Relaxed structures: P-3m1 TiSe2(0001) on Fm-3m Cs2TeCl6(111)

13 cells of TiSe2(0001) on 3 of Cs2TeCl6(111), with [7-5-20] along [1-21]; the film is strained by −0.5% and −0.5% in the plane and +1.1% along its normal. The learned potential PET-MAD placed the film on the substrate, for up to three pairs of terminations. DFT then relaxed up to 6 Å on each side of the interface, with the rest of the substrate held and the rest of the film rigid, and the same atoms of each slab alone.

The interface (72 Cl, 24 Cs, 52 Se, 12 Te and 26 Ti atoms), relaxed in r2SCAN+rVV10:
186
Lattice="0 12.7163 0 -11.0127 -6.3582 0 0 0 48" pbc="T T F"
Cl -9.19 -5.298 7.314
Cl -7.343 -2.104 7.307
Cl -9.165 1.053 7.318
Cl -5.519 1.06 7.314
Cl -1.824 1.053 7.318
Cl -3.672 4.254 7.307
Cl -5.495 7.411 7.318
Cl -1.848 7.418 7.314
Cl -0.001 10.613 7.307
Cs -11.008 -2.118 7.387
Cs -7.337 4.24 7.387
Cs -3.666 10.598 7.387
Te -11.009 -6.357 8.75
Te -7.338 0.001 8.75
Te -3.667 6.359 8.75
Cs -7.337 -4.233 10.328
Cl -9.138 -1.036 10.258
Cl -5.542 -1.036 10.259
Cl -1.797 -1.036 10.258
Cs -11.008 2.125 10.328
Cl -7.341 2.074 10.259
Cs -3.666 2.125 10.328
Cl 0.001 2.074 10.259
Cl -9.213 5.323 10.259
Cl -5.468 5.322 10.258
Cl -1.871 5.323 10.259
Cl -3.67 8.432 10.259
Cl -9.145 -3.198 13.339
Cl -5.539 -3.198 13.339
Cs -7.342 0 13.312
Cl -3.671 0.037 13.339
Cs 0 0 13.312
Cl -9.209 3.161 13.339
Cl -5.474 3.161 13.339
Cl -1.868 3.161 13.339
Cl -7.342 6.395 13.339
Cs -3.671 6.358 13.312
Cl 0 6.395 13.339
Cl -1.803 9.519 13.339
Te -7.342 -4.239 14.811
Te -3.671 2.119 14.811
Te 0 8.477 14.811
Cl -9.145 -5.28 16.283
Cl -7.342 -2.157 16.283
Cs -3.671 -2.119 16.31
Cl -9.209 1.078 16.283
Cl -5.474 1.078 16.283
Cl -1.868 1.078 16.283
Cs -7.342 4.239 16.31
Cl -3.671 4.202 16.283
Cs 0 4.239 16.31
Cl -5.539 7.436 16.283
Cl -1.803 7.437 16.283
Cl 0 10.56 16.283
Cs -7.342 -4.239 19.307
Cl -9.209 -1.078 19.333
Cl -5.474 -1.078 19.333
Cl -1.868 -1.078 19.333
Cs -3.671 2.119 19.307
Cl -7.342 2.157 19.333
Cl 0 2.157 19.333
Cl -9.145 5.28 19.333
Cl -5.539 5.28 19.333
Cl -1.803 5.28 19.333
Cl -3.671 8.515 19.333
Cs 0 8.477 19.307
Te -3.671 -2.119 20.806
Te -7.342 4.239 20.806
Te 0 4.239 20.806
Cl -9.209 -3.16 22.278
Cl -5.474 -3.16 22.278
Cs -7.342 0 22.304
Cl -3.671 -0.037 22.278
Cs 0 0 22.304
Cl -9.145 3.198 22.278
Cl -5.539 3.198 22.278
Cl -1.803 3.198 22.278
Cl -7.342 6.321 22.278
Cl 0 6.321 22.278
Cs -3.671 6.358 22.304
Cl -1.868 9.556 22.278
Cl -9.261 -5.306 25.333
Cl -7.365 -2.076 25.278
Cl -5.526 1.015 25.299
Cl -1.824 1.009 25.346
Cl -9.118 1.061 25.29
Cl -11.008 4.298 25.344
Cs -7.328 4.257 25.3
Cs -0.037 4.25 25.282
Cs -3.671 10.569 25.291
Cl -3.676 4.281 25.383
Cl -5.483 7.4 25.361
Cl -1.879 7.402 25.367
Te -7.337 -0.012 26.782
Te -0.024 0.007 26.856
Te -3.68 6.369 26.889
Cs -7.404 -4.245 28.139
Cs -10.963 2.163 28.145
Cl -5.536 -1.124 28.204
Cl -9.205 -1.04 28.181
Cl -7.293 2.094 28.225
Cs -3.683 2.088 28.196
Cl -0.073 2.133 28.262
Cl -9.179 5.347 28.29
Cl -5.493 5.319 28.328
Cl -1.864 5.343 28.321
Cl -3.678 8.464 28.316
Cl -1.821 11.64 28.303
Se -9.838 -4.633 31.628
Se -6.449 -3.645 31.643
Se -5.621 -0.224 31.641
Se -2.224 0.747 31.617
Se -8.166 2.208 31.644
Se -4.778 3.195 31.633
Se -1.37 4.16 31.634
Se -10.699 4.652 31.617
Se -7.309 5.637 31.623
Se -3.916 6.61 31.626
Se -0.535 7.574 31.644
Se -3.073 10.04 31.618
Se -8.998 -1.213 31.656
Ti -0.238 0.259 33.14
Ti -10.402 -2.675 33.172
Ti -7.02 -1.687 33.179
Ti -3.638 -0.717 33.154
Ti -9.559 0.747 33.182
Ti -6.175 1.729 33.172
Ti -2.777 2.705 33.16
Ti -8.716 4.169 33.158
Ti -5.329 5.165 33.158
Ti -1.948 6.114 33.167
Ti -7.868 7.589 33.165
Ti -4.459 8.571 33.159
Ti -1.095 9.563 33.156
Se -8.427 -3.173 34.698
Se -5.035 -2.19 34.689
Se -10.981 -0.726 34.699
Se -7.584 0.261 34.705
Se -4.194 1.236 34.689
Se -0.808 2.201 34.685
Se -10.135 2.708 34.692
Se -6.74 3.688 34.688
Se -3.357 4.651 34.689
Se -9.285 6.126 34.682
Se -5.887 7.108 34.687
Se -2.497 8.081 34.687
Se -1.654 11.512 34.677
Se -9.848 -4.632 37.744
Se -6.459 -3.654 37.744
Se -9.001 -1.209 37.744
Se -5.612 -0.23 37.744
Se -2.224 0.748 37.744
Se -8.154 2.215 37.744
Se -4.765 3.193 37.744
Se -1.377 4.171 37.744
Se -10.695 4.661 37.744
Se -7.306 5.639 37.744
Se -3.918 6.617 37.744
Se -0.529 7.595 37.744
Se -3.071 10.04 37.744
Ti -10.399 -2.677 39.271
Ti -7.011 -1.699 39.271
Ti -3.622 -0.721 39.271
Ti -0.234 0.257 39.271
Ti -9.552 0.746 39.271
Ti -6.164 1.725 39.271
Ti -2.775 2.703 39.271
Ti -8.705 4.17 39.271
Ti -5.317 5.148 39.271
Ti -1.928 6.126 39.271
Ti -7.858 7.594 39.271
Ti -4.47 8.572 39.271
Ti -1.081 9.55 39.271
Se -8.434 -3.167 40.797
Se -5.045 -2.188 40.797
Se -10.975 -0.721 40.797
Se -7.587 0.257 40.797
Se -4.198 1.235 40.797
Se -0.809 2.213 40.797
Se -10.128 2.702 40.797
Se -6.739 3.681 40.797
Se -3.351 4.659 40.797
Se -9.281 6.126 40.797
Se -5.892 7.104 40.797
Se -2.504 8.082 40.797
Se -1.657 11.506 40.797

The strained slab of P-3m1 TiSe2(0001) alone (52 Se and 26 Ti atoms), relaxed in r2SCAN+rVV10:
78
Lattice="0 12.7163 0 -11.0127 -6.3582 0 0 0 22.4" pbc="T T F"
Se -9.847 -4.634 6.549
Se -6.458 -3.656 6.548
Se -8.999 -1.21 6.548
Se -5.611 -0.232 6.548
Se -2.222 0.746 6.549
Se -8.152 2.213 6.549
Se -4.763 3.192 6.549
Se -1.375 4.17 6.548
Se -10.694 4.659 6.549
Se -7.305 5.637 6.548
Se -3.917 6.615 6.548
Se -0.527 7.593 6.548
Se -3.07 10.039 6.548
Ti -10.42 -2.668 8.08
Ti -7.032 -1.69 8.079
Ti -3.643 -0.711 8.079
Ti -0.255 0.266 8.08
Ti -9.572 0.756 8.081
Ti -6.184 1.734 8.08
Ti -2.796 2.713 8.08
Ti -8.726 4.179 8.081
Ti -5.337 5.158 8.079
Ti -1.948 6.136 8.079
Ti -7.879 7.603 8.08
Ti -4.49 8.581 8.08
Ti -1.102 9.559 8.08
Se -8.431 -3.164 9.605
Se -5.043 -2.185 9.605
Se -10.973 -0.718 9.605
Se -7.584 0.26 9.605
Se -4.196 1.238 9.605
Se -0.808 2.216 9.605
Se -10.126 2.705 9.606
Se -6.737 3.684 9.605
Se -3.349 4.662 9.605
Se -9.279 6.129 9.605
Se -5.89 7.107 9.604
Se -2.502 8.085 9.604
Se -1.655 11.509 9.605
Se -9.846 -4.628 12.671
Se -6.458 -3.65 12.671
Se -8.999 -1.204 12.671
Se -5.611 -0.226 12.671
Se -2.222 0.752 12.671
Se -8.152 2.219 12.671
Se -4.764 3.197 12.671
Se -1.375 4.176 12.671
Se -10.694 4.665 12.671
Se -7.305 5.643 12.671
Se -3.916 6.621 12.671
Se -0.528 7.599 12.671
Se -3.069 10.045 12.671
Ti -10.398 -2.673 14.199
Ti -7.009 -1.695 14.199
Ti -3.621 -0.717 14.199
Ti -0.232 0.261 14.199
Ti -9.551 0.75 14.199
Ti -6.162 1.729 14.199
Ti -2.774 2.707 14.199
Ti -8.704 4.174 14.199
Ti -5.315 5.152 14.199
Ti -1.927 6.13 14.199
Ti -7.857 7.598 14.199
Ti -4.468 8.576 14.199
Ti -1.079 9.554 14.199
Se -8.432 -3.163 15.724
Se -5.044 -2.184 15.724
Se -10.974 -0.717 15.724
Se -7.585 0.261 15.724
Se -4.196 1.239 15.724
Se -0.808 2.217 15.724
Se -10.126 2.706 15.724
Se -6.738 3.685 15.724
Se -3.349 4.663 15.724
Se -9.279 6.13 15.724
Se -5.891 7.108 15.724
Se -2.502 8.086 15.724
Se -1.655 11.51 15.724
